Relaxed structures: amorphous Zn0.8Si0.2O1.2 on 4H-SiC

The learned potential PET-MAD made the insulator by melting and quenching. DFT then relaxed each cell, the stacks only partly.

A periodic stack with two interfaces, and hydrogen caps where the channel is cut (C120H24O78Si131Zn44), relaxed in r2SCAN:
397
Lattice="9.2284 5.328 0 -9.2284 5.328 0 0 0 46.9183" pbc="T T T"
Si -6.128 5.317 0.004
Si 4.641 7.959 0.04
Si 3.112 5.315 0.096
Si 6.147 5.32 0.109
Si -4.612 7.989 0.056
C 0.002 1.768 0.606
C 3.058 1.781 0.59
C -4.587 4.446 0.626
C -1.54 4.408 0.566
C 1.526 4.451 0.573
C 7.707 4.46 0.638
C -3.058 7.111 0.611
C 0.021 7.119 0.588
C 3.083 7.087 0.644
C 1.554 9.752 0.588
C 4.616 4.422 0.72
C 6.161 7.081 0.688
Si -3.071 1.773 2.54
Si -0.001 1.772 2.499
Si 3.069 1.776 2.503
Si -4.606 4.443 2.508
Si -1.54 4.431 2.487
Si 1.531 4.442 2.501
Si 7.697 4.445 2.518
Si -3.072 7.103 2.507
Si 0.008 7.109 2.492
Si 3.074 7.102 2.524
Si 1.539 9.761 2.494
Si 4.614 4.437 2.564
C -1.538 0.888 3.142
C 1.538 0.888 3.142
C -6.152 3.552 3.142
C -3.076 3.552 3.142
C 0 3.552 3.142
C 3.076 3.552 3.142
C 6.152 3.552 3.142
C -4.614 6.216 3.142
C -1.538 6.216 3.142
C 1.538 6.216 3.142
C 4.614 6.216 3.142
C 0 8.88 3.142
Si -1.538 0.888 5.036
Si 1.538 0.888 5.036
Si -6.152 3.552 5.036
Si -3.076 3.552 5.036
Si 0 3.552 5.036
Si 3.076 3.552 5.036
Si 6.152 3.552 5.036
Si -4.614 6.216 5.036
Si -1.538 6.216 5.036
Si 1.538 6.216 5.036
Si 4.614 6.216 5.036
Si 0 8.88 5.036
C -3.076 1.776 5.666
C 0 1.776 5.666
C 3.076 1.776 5.666
C -7.69 4.44 5.666
C -4.614 4.44 5.666
C -1.538 4.44 5.666
C 1.538 4.44 5.666
C 4.614 4.44 5.666
C 7.69 4.44 5.666
C -3.076 7.104 5.666
C 0 7.104 5.666
C 3.076 7.104 5.666
Si -3.076 1.776 7.554
Si 0 1.776 7.554
Si 3.076 1.776 7.554
Si -7.69 4.44 7.554
Si -4.614 4.44 7.554
Si -1.538 4.44 7.554
Si 1.538 4.44 7.554
Si 4.614 4.44 7.554
Si 7.69 4.44 7.554
Si -3.076 7.104 7.554
Si 0 7.104 7.554
Si 3.076 7.104 7.554
C 0 0 8.178
C -4.614 2.664 8.178
C -1.538 2.664 8.178
C 1.538 2.664 8.178
C 4.614 2.664 8.178
C -6.152 5.328 8.178
C -3.076 5.328 8.178
C 0 5.328 8.178
C 3.076 5.328 8.178
C 6.152 5.328 8.178
C -1.538 7.992 8.178
C 1.538 7.992 8.178
Si 0 0 10.071
Si -4.614 2.664 10.071
Si -1.538 2.664 10.071
Si 1.538 2.664 10.071
Si 4.614 2.664 10.071
Si -6.152 5.328 10.071
Si -3.076 5.328 10.071
Si 0 5.328 10.071
Si 3.076 5.328 10.071
Si 6.152 5.328 10.071
Si -1.538 7.992 10.071
Si 1.538 7.992 10.071
C -3.076 1.776 10.702
C 0 1.776 10.702
C 3.076 1.776 10.702
C -7.69 4.44 10.702
C -4.614 4.44 10.702
C -1.538 4.44 10.702
C 1.538 4.44 10.702
C 4.614 4.44 10.702
C 7.69 4.44 10.702
C -3.076 7.104 10.702
C 0 7.104 10.702
C 3.076 7.104 10.702
H -3.076 1.776 11.772
H 0 1.776 11.772
H 3.076 1.776 11.772
H -7.69 4.44 11.772
H -4.614 4.44 11.772
H -1.538 4.44 11.772
H 1.538 4.44 11.772
H 4.614 4.44 11.772
H 7.69 4.44 11.772
H -3.076 7.104 11.772
H 0 7.104 11.772
H 3.076 7.104 11.772
H -3.076 1.776 15.632
H 0 1.776 15.632
H 3.076 1.776 15.632
H -7.69 4.44 15.632
H -4.614 4.44 15.632
H -1.538 4.44 15.632
H 1.538 4.44 15.632
H 4.614 4.44 15.632
H 7.69 4.44 15.632
H -3.076 7.104 15.632
H 0 7.104 15.632
H 3.076 7.104 15.632
C -3.076 1.776 16.702
C 0 1.776 16.702
C 3.076 1.776 16.702
C -7.69 4.44 16.702
C -4.614 4.44 16.702
C -1.538 4.44 16.702
C 1.538 4.44 16.702
C 4.614 4.44 16.702
C 7.69 4.44 16.702
C -3.076 7.104 16.702
C 0 7.104 16.702
C 3.076 7.104 16.702
Si 0 0 17.333
Si -4.614 2.664 17.333
Si -1.538 2.664 17.333
Si 1.538 2.664 17.333
Si 4.614 2.664 17.333
Si -6.152 5.328 17.333
Si -3.076 5.328 17.333
Si 0 5.328 17.333
Si 3.076 5.328 17.333
Si 6.152 5.328 17.333
Si -1.538 7.992 17.333
Si 1.538 7.992 17.333
C 0 0 19.227
C -4.614 2.664 19.227
C -1.538 2.664 19.227
C 1.538 2.664 19.227
C 4.614 2.664 19.227
C -6.152 5.328 19.227
C -3.076 5.328 19.227
C 0 5.328 19.227
C 3.076 5.328 19.227
C 6.152 5.328 19.227
C -1.538 7.992 19.227
C 1.538 7.992 19.227
Si -3.076 1.776 19.85
Si 0 1.776 19.85
Si 3.076 1.776 19.85
Si -7.69 4.44 19.85
Si -4.614 4.44 19.85
Si -1.538 4.44 19.85
Si 1.538 4.44 19.85
Si 4.614 4.44 19.85
Si 7.69 4.44 19.85
Si -3.076 7.104 19.85
Si 0 7.104 19.85
Si 3.076 7.104 19.85
C -3.076 1.776 21.738
C 0 1.776 21.738
C 3.076 1.776 21.738
C -7.69 4.44 21.738
C -4.614 4.44 21.738
C -1.538 4.44 21.738
C 1.538 4.44 21.738
C 4.614 4.44 21.738
C 7.69 4.44 21.738
C -3.076 7.104 21.738
C 0 7.104 21.738
C 3.076 7.104 21.738
Si -1.538 0.888 22.369
Si 1.538 0.888 22.369
Si -6.152 3.552 22.369
Si -3.076 3.552 22.369
Si 0 3.552 22.369
Si 3.076 3.552 22.369
Si 6.152 3.552 22.369
Si -4.614 6.216 22.369
Si -1.538 6.216 22.369
Si 1.538 6.216 22.369
Si 4.614 6.216 22.369
Si 0 8.88 22.369
C -1.538 0.888 24.262
C 1.538 0.888 24.262
C -6.152 3.552 24.262
C -3.076 3.552 24.262
C 0 3.552 24.262
C 3.076 3.552 24.262
C 6.152 3.552 24.262
C -4.614 6.216 24.262
C -1.538 6.216 24.262
C 1.538 6.216 24.262
C 4.614 6.216 24.262
C 0 8.88 24.262
Si -0.001 1.774 24.886
Si 3.072 1.775 24.89
Si -7.688 4.44 24.882
Si -4.614 4.432 24.889
Si -1.542 4.439 24.896
Si 1.534 4.442 24.901
Si 4.613 4.446 24.888
Si 7.687 4.441 24.887
Si -3.075 7.099 24.889
Si -0.001 7.104 24.885
Si 3.082 7.105 24.9
Si 6.147 7.103 24.901
C -0.007 1.769 26.773
C 3.062 1.778 26.78
C -7.682 4.438 26.766
C -4.618 4.422 26.781
C -1.557 4.437 26.794
C 7.679 4.446 26.78
C 1.513 4.451 26.801
C 4.604 4.459 26.769
C -3.084 7.097 26.777
C -0.011 7.115 26.763
C 3.084 7.107 26.798
C 6.143 7.102 26.806
Si -1.536 2.657 27.401
Si 1.518 2.669 27.407
Si 4.602 2.687 27.365
Si -6.138 5.325 27.377
Si -3.104 5.319 27.4
Si 3.061 5.331 27.419
Si 6.136 5.322 27.413
Si -0.039 5.355 27.412
Si -1.549 7.998 27.386
Si 1.536 7.982 27.382
Si 0.01 10.645 27.36
Si 4.614 7.988 27.459
O -1.539 2.592 29.049
O 4.61 2.744 28.971
O -6.063 5.31 29.035
O -1.541 8.027 29.033
O 1.537 8.005 29.014
O 0.046 10.618 29.027
O 1.44 2.693 29.051
O -3.168 5.28 29.071
O 3.007 5.337 29.052
O 6.136 5.331 29.091
O -0.12 5.411 29.052
O -4.595 2.676 29.155
Zn 1.398 4.512 29.848
Zn 7.744 6.179 29.886
Zn 1.704 1.034 30.035
Zn 0.036 8.77 29.96
Zn -2.811 3.534 30.142
Zn -1.649 6.225 30.089
Zn -4.603 6.479 30.074
Zn 2.914 8.869 30.087
Zn 5.786 3.673 30.233
Zn 4.297 6.241 30.253
O -3.069 7.285 31.147
O -7.561 4.757 31.235
O -6.053 7.128 31.241
O -1.807 4.735 31.512
O 4.659 4.759 31.496
O 3.087 7.361 31.51
O 8.111 5.768 31.725
O 1.394 4.709 31.774
O -0.241 7.95 31.753
O -3.094 2.246 31.867
Zn 3.088 3.606 31.89
Zn 1.129 6.638 32.392
Zn -6.294 5.684 32.496
Zn -1.915 7.512 32.588
Zn 0.277 9.761 32.553
Si -1.995 1.389 32.739
Zn -0.279 4.22 32.661
O -5.091 4.154 32.802
Zn -3.157 4.179 32.791
Si 3.369 8.047 32.974
O -1.031 2.538 33.446
Zn 4.761 5.274 33.388
O 1.861 8.304 33.536
O 1.967 1.617 33.694
O 3.528 3.802 33.935
O 6.603 5.702 33.881
O 0.134 5.822 34.017
O 4.051 7.02 34.037
O -4.773 6.652 34.236
O -2.395 7.832 34.405
O 0.02 10.322 34.45
Si 3.179 2.333 34.503
O -2.691 5.111 34.459
Zn 0.267 1.598 34.674
Si -3.284 6.559 34.91
Zn -1.699 9.663 35.124
Zn 1.375 9.172 35.214
Si 0.385 6.289 35.569
Zn -1.5 4.063 35.743
Zn 3.404 7.038 35.904
O 0.16 7.861 35.943
O 0.016 2.896 36.047
O 2.762 2.264 36.066
O 1.888 5.807 36.077
O -6.301 3.782 36.388
O -3.534 6.551 36.53
O -0.704 5.643 36.621
O -3.094 3.499 36.714
Zn 1.773 3.907 36.656
Zn -4.574 4.708 36.682
O 4.97 6.421 36.936
O -2.085 9.36 37.032
Zn 5.41 4.596 37.439
Zn -1.399 7.522 37.382
Zn -5.105 7.358 37.503
Si -3.375 2.245 37.702
Zn -7.235 4.949 37.694
Zn -0.127 2.208 37.91
O 3.794 3.84 37.875
O 0.414 0.345 38.215
O -2.014 1.642 38.313
O -5.462 5.62 38.31
O 0.872 3.817 38.508
O -4.458 2.853 38.785
Zn 7.907 5.067 38.819
Zn 0.295 5.661 38.896
O -0.97 7.02 39.192
Zn 2.571 3.986 39.392
Zn 3.657 6.942 39.624
Zn -4.663 4.669 39.663
O 2.091 6.015 39.755
O 6.969 4.309 40.264
Zn -1.484 7.902 40.832
O 3.651 3.936 40.879
O -4.087 4.223 41.281
O 4.639 6.801 41.382
Zn 2.667 5.46 41.679
Zn 6.003 5.1 41.751
Si -4.296 2.891 42.151
Zn 3.556 2.908 42.437
O -1.541 7.693 42.676
O 1.899 6.748 42.868
O 2.211 1.658 43.004
O 1.713 4.155 43.011
O -0.333 2.477 43.128
O -2.972 2.771 43.072
O -5.591 3.32 43.125
O 7.335 5.707 43.133
O 1.077 9.312 43.091
O 4.755 4.315 43.165
Si 1.167 2.769 43.613
Si 2.091 8.171 43.578
Si -1.742 1.889 43.717
Zn -0.932 9.344 43.793
Zn -7.575 5.503 44.166
Zn -1.703 6.516 44.202
Zn 1.529 5.555 44.363
Zn -4.469 4.287 44.607
Si 4.696 4.415 44.755
O 1.372 2.728 45.235
O -9.195 5.308 45.242
O -3.039 5.419 45.213
O -0.131 5.434 45.226
O 1.78 7.884 45.192
O -1.671 2.329 45.277
O 4.591 2.891 45.331
O 3.296 5.183 45.318
O -6.038 5.285 45.288
O -1.501 8.123 45.293
O 5.946 5.207 45.392
O 4.679 7.906 45.377
Si -1.565 2.592 46.887
Si 1.502 2.67 46.883
Si -9.217 5.321 46.87
Si -3.054 5.344 46.88
Si -0.038 5.348 46.87
Si -1.518 8.037 46.905
Si 1.591 7.981 46.864

A periodic stack with two interfaces, and hydrogen caps where the channel is cut (C120H24O78Si131Zn44), relaxed in r2SCAN:
397
Lattice="9.2284 5.328 0 -9.2284 5.328 0 0 0 47.4553" pbc="T T T"
Si 1.512 2.673 0.02
Si 3.083 5.307 -0.002
Si 6.119 5.335 0.028
Si 4.587 8.001 0.035
Si -6.165 5.306 0.086
Si 1.525 7.987 0.072
C -3.098 1.794 0.61
C -0.022 1.774 0.64
C -1.54 4.44 0.589
C 4.6 4.415 0.628
C 7.671 4.435 0.591
C 1.53 4.451 0.623
C -6.188 7.08 0.625
C -3.092 7.084 0.597
C -0.039 7.119 0.553
C 3.062 7.087 0.648
C 1.509 9.763 0.64
C -4.629 4.437 0.656
Si -3.079 1.782 2.509
Si -0.005 1.776 2.512
Si -4.613 4.441 2.527
Si -1.535 4.439 2.49
Si 1.536 4.441 2.509
Si 4.612 4.433 2.508
Si -6.158 7.098 2.516
Si -3.076 7.101 2.486
Si -0.012 7.106 2.49
Si 3.076 7.096 2.527
Si -1.541 9.763 2.494
Si 1.529 9.769 2.529
C -1.538 0.888 3.142
C 1.538 0.888 3.142
C -6.152 3.552 3.142
C -3.076 3.552 3.142
C 0 3.552 3.142
C 3.076 3.552 3.142
C 6.152 3.552 3.142
C -4.614 6.216 3.142
C -1.538 6.216 3.142
C 1.538 6.216 3.142
C 4.614 6.216 3.142
C 0 8.88 3.142
Si -1.538 0.888 5.036
Si 1.538 0.888 5.036
Si -6.152 3.552 5.036
Si -3.076 3.552 5.036
Si 0 3.552 5.036
Si 3.076 3.552 5.036
Si 6.152 3.552 5.036
Si -4.614 6.216 5.036
Si -1.538 6.216 5.036
Si 1.538 6.216 5.036
Si 4.614 6.216 5.036
Si 0 8.88 5.036
C -3.076 1.776 5.666
C 0 1.776 5.666
C 3.076 1.776 5.666
C -7.69 4.44 5.666
C -4.614 4.44 5.666
C -1.538 4.44 5.666
C 1.538 4.44 5.666
C 4.614 4.44 5.666
C 7.69 4.44 5.666
C -3.076 7.104 5.666
C 0 7.104 5.666
C 3.076 7.104 5.666
Si -3.076 1.776 7.554
Si 0 1.776 7.554
Si 3.076 1.776 7.554
Si -7.69 4.44 7.554
Si -4.614 4.44 7.554
Si -1.538 4.44 7.554
Si 1.538 4.44 7.554
Si 4.614 4.44 7.554
Si 7.69 4.44 7.554
Si -3.076 7.104 7.554
Si 0 7.104 7.554
Si 3.076 7.104 7.554
C 0 0 8.178
C -4.614 2.664 8.178
C -1.538 2.664 8.178
C 1.538 2.664 8.178
C 4.614 2.664 8.178
C -6.152 5.328 8.178
C -3.076 5.328 8.178
C 0 5.328 8.178
C 3.076 5.328 8.178
C 6.152 5.328 8.178
C -1.538 7.992 8.178
C 1.538 7.992 8.178
Si 0 0 10.071
Si -4.614 2.664 10.071
Si -1.538 2.664 10.071
Si 1.538 2.664 10.071
Si 4.614 2.664 10.071
Si -6.152 5.328 10.071
Si -3.076 5.328 10.071
Si 0 5.328 10.071
Si 3.076 5.328 10.071
Si 6.152 5.328 10.071
Si -1.538 7.992 10.071
Si 1.538 7.992 10.071
C -3.076 1.776 10.702
C 0 1.776 10.702
C 3.076 1.776 10.702
C -7.69 4.44 10.702
C -4.614 4.44 10.702
C -1.538 4.44 10.702
C 1.538 4.44 10.702
C 4.614 4.44 10.702
C 7.69 4.44 10.702
C -3.076 7.104 10.702
C 0 7.104 10.702
C 3.076 7.104 10.702
H -3.076 1.776 11.772
H 0 1.776 11.772
H 3.076 1.776 11.772
H -7.69 4.44 11.772
H -4.614 4.44 11.772
H -1.538 4.44 11.772
H 1.538 4.44 11.772
H 4.614 4.44 11.772
H 7.69 4.44 11.772
H -3.076 7.104 11.772
H 0 7.104 11.772
H 3.076 7.104 11.772
H -3.076 1.776 15.632
H 0 1.776 15.632
H 3.076 1.776 15.632
H -7.69 4.44 15.632
H -4.614 4.44 15.632
H -1.538 4.44 15.632
H 1.538 4.44 15.632
H 4.614 4.44 15.632
H 7.69 4.44 15.632
H -3.076 7.104 15.632
H 0 7.104 15.632
H 3.076 7.104 15.632
C -3.076 1.776 16.702
C 0 1.776 16.702
C 3.076 1.776 16.702
C -7.69 4.44 16.702
C -4.614 4.44 16.702
C -1.538 4.44 16.702
C 1.538 4.44 16.702
C 4.614 4.44 16.702
C 7.69 4.44 16.702
C -3.076 7.104 16.702
C 0 7.104 16.702
C 3.076 7.104 16.702
Si 0 0 17.333
Si -4.614 2.664 17.333
Si -1.538 2.664 17.333
Si 1.538 2.664 17.333
Si 4.614 2.664 17.333
Si -6.152 5.328 17.333
Si -3.076 5.328 17.333
Si 0 5.328 17.333
Si 3.076 5.328 17.333
Si 6.152 5.328 17.333
Si -1.538 7.992 17.333
Si 1.538 7.992 17.333
C 0 0 19.227
C -4.614 2.664 19.227
C -1.538 2.664 19.227
C 1.538 2.664 19.227
C 4.614 2.664 19.227
C -6.152 5.328 19.227
C -3.076 5.328 19.227
C 0 5.328 19.227
C 3.076 5.328 19.227
C 6.152 5.328 19.227
C -1.538 7.992 19.227
C 1.538 7.992 19.227
Si -3.076 1.776 19.85
Si 0 1.776 19.85
Si 3.076 1.776 19.85
Si -7.69 4.44 19.85
Si -4.614 4.44 19.85
Si -1.538 4.44 19.85
Si 1.538 4.44 19.85
Si 4.614 4.44 19.85
Si 7.69 4.44 19.85
Si -3.076 7.104 19.85
Si 0 7.104 19.85
Si 3.076 7.104 19.85
C -3.076 1.776 21.738
C 0 1.776 21.738
C 3.076 1.776 21.738
C -7.69 4.44 21.738
C -4.614 4.44 21.738
C -1.538 4.44 21.738
C 1.538 4.44 21.738
C 4.614 4.44 21.738
C 7.69 4.44 21.738
C -3.076 7.104 21.738
C 0 7.104 21.738
C 3.076 7.104 21.738
Si -1.538 0.888 22.369
Si 1.538 0.888 22.369
Si -6.152 3.552 22.369
Si -3.076 3.552 22.369
Si 0 3.552 22.369
Si 3.076 3.552 22.369
Si 6.152 3.552 22.369
Si -4.614 6.216 22.369
Si -1.538 6.216 22.369
Si 1.538 6.216 22.369
Si 4.614 6.216 22.369
Si 0 8.88 22.369
C -1.538 0.888 24.262
C 1.538 0.888 24.262
C -6.152 3.552 24.262
C -3.076 3.552 24.262
C 0 3.552 24.262
C 3.076 3.552 24.262
C 6.152 3.552 24.262
C -4.614 6.216 24.262
C -1.538 6.216 24.262
C 1.538 6.216 24.262
C 4.614 6.216 24.262
C 0 8.88 24.262
Si -3.072 1.777 24.901
Si 0.008 1.78 24.907
Si 3.079 1.779 24.892
Si -7.686 4.438 24.881
Si -4.606 4.429 24.902
Si -1.537 4.438 24.909
Si 1.534 4.439 24.9
Si 4.612 4.446 24.869
Si -3.071 7.098 24.885
Si -0.007 7.102 24.893
Si 3.078 7.113 24.892
Si -1.526 9.767 24.881
C 4.616 4.465 26.738
C -3.049 1.775 26.81
C 0.039 1.787 26.815
C -7.667 4.442 26.755
C -4.582 4.411 26.8
C -1.529 4.438 26.814
C 1.54 4.446 26.793
C -6.124 7.111 26.817
C -3.063 7.093 26.782
C -0.016 7.1 26.798
C 3.08 7.132 26.77
C -1.497 9.774 26.763
Si 4.655 2.702 27.318
Si 6.178 5.322 27.334
Si -1.502 2.66 27.439
Si -9.176 5.332 27.423
Si -6.115 5.294 27.359
Si 0.007 5.33 27.431
Si 3.071 5.372 27.396
Si -1.546 8.011 27.394
Si 1.525 7.998 27.375
Si 1.573 2.694 27.455
Si -3.07 5.31 27.464
Si 4.627 7.954 27.46
O 4.812 2.834 29.013
O 6.21 5.107 28.964
O -6.059 5.277 29.002
O 3.033 5.513 28.984
O 1.326 8.074 28.992
O -1.404 2.68 29.087
O 1.724 2.747 29.147
O -9.044 5.345 29.054
O -3.044 5.275 29.109
O -0.032 5.359 29.093
O 4.68 7.838 29.083
O -1.758 8.115 29.092
Si 6.151 3.641 29.653
Zn -6.027 7.051 29.855
Zn -7.408 4.311 30.027
Zn -1.531 4.389 30.034
Zn -0.394 1.437 30.147
Zn 0.293 6.968 30.099
Zn 2.434 4.366 30.237
Zn -4.298 4.992 30.637
Si 4.543 7.565 30.708
O 3.109 8.195 31.118
O 6.01 3.825 31.218
O -3.53 3.302 31.303
O 4.782 6.084 31.264
O -5.307 6.341 31.4
O -8.084 4.667 31.775
O 3.313 4.115 31.872
O -1.063 4.613 31.915
O -0.222 1.631 32.002
O 0.395 6.907 31.997
Si 4.913 4.644 32.199
Zn 1.855 8.293 32.561
Zn 3.218 2.305 32.665
O -2.176 6.804 32.723
Si 0.69 0.515 32.793
Zn -2.153 3.226 32.782
Si -0.741 5.987 32.801
O 4.891 3.014 33.331
O 5.583 5.346 33.523
O 1.952 1.225 33.589
Si -3.198 7.343 33.867
O -0.284 10.439 33.882
Zn 7.346 6.004 34.207
O 2.566 9.095 34.205
O -0.344 5.65 34.289
O -2.643 2.397 34.382
Zn -5.906 5.587 34.71
O -3.945 6.118 34.69
Zn 4.932 6.767 34.759
O -2.284 8.08 35.029
O 3.08 6.649 35.113
Zn -0.521 8.999 35.141
Si 2.415 8.074 35.48
O 0.847 7.949 35.904
Zn 0.205 5.855 36.066
Zn -2.83 6.355 36.349
Zn 6.155 3.963 36.5
O 7.919 4.929 36.503
O -5.879 3.399 36.641
O 5.259 5.724 36.633
O -6.028 6.045 36.672
Zn 3.394 5.548 37.047
O 1.554 5.523 37.331
O -1.381 5.61 37.316
Zn 6.861 6.361 37.535
O -3.622 7.737 37.511
Si -5.923 4.694 37.637
Zn 3.658 2.279 37.695
Zn 0.021 9.709 37.957
O -1.961 2.698 38.507
O 3.479 3.958 38.541
Zn -2.624 4.521 38.467
O -7.32 4.607 38.473
O -4.572 4.739 38.496
O 0.763 2.448 38.647
Zn 1.491 4.189 38.721
O -0.815 8.214 38.964
O 8.202 5.783 39.084
Zn -0.395 6.326 39.081
Si -0.641 2.049 39.287
Zn -2.771 7.708 39.281
O -2.372 5.883 39.953
O 0.807 5.337 40.231
Zn 4.189 4.302 40.371
Zn -6.969 4.52 40.397
Zn -1.165 9.523 40.446
O 6.116 3.893 40.557
O -0.633 2.425 40.892
Zn -3.861 5.374 40.97
O -5.66 5.783 41.104
O 2.518 8.059 41.092
Zn 2.321 6.107 41.333
O 0.489 9.938 41.283
O 2.683 3.686 41.48
Zn 0.735 3.813 41.555
O 4.372 6.057 41.652
Zn 2.8 1.876 41.996
Zn 4.133 8.015 42.158
Zn -0.094 0.763 42.292
Zn 5.937 5.095 42.288
Zn -1.956 2.879 42.367
O -3.57 3.945 42.429
Zn 1.135 8.473 42.604
O 1.273 6.409 43.042
O 7.329 6.353 43.008
O -0.516 4.034 43.089
Zn -0.568 5.99 43.06
O 1.361 1.562 43.201
O -0.665 8.593 43.343
O -2.312 6.604 43.439
O 2.936 8.842 43.643
O 5.96 3.744 43.672
Zn -3.276 4.999 44.04
Si -2.001 8.114 44.089
Zn -0.026 3.553 44.905
Zn 1.683 6.121 44.871
Zn 7.57 6.123 44.934
Zn 1.591 0.967 44.961
Zn 4.664 4.256 45.045
Si 3.045 8.849 45.218
O -1.723 8.03 45.71
O 0.005 0.067 45.788
O -1.513 2.604 45.78
O 1.472 2.694 45.84
O -4.862 2.81 45.835
O -6.26 5.077 45.829
O -3.159 5.179 45.82
O 3.153 5.322 45.792
O 0.096 5.351 45.768
O -4.757 7.886 45.826
O 1.731 8.031 45.839
O 6.061 5.396 45.86
Si -1.549 2.664 47.427
Si -3.097 5.306 47.401
Si -0.007 5.332 47.419
Si 9.203 5.337 47.437
Si -4.647 7.941 47.419
Si -1.611 7.998 47.352
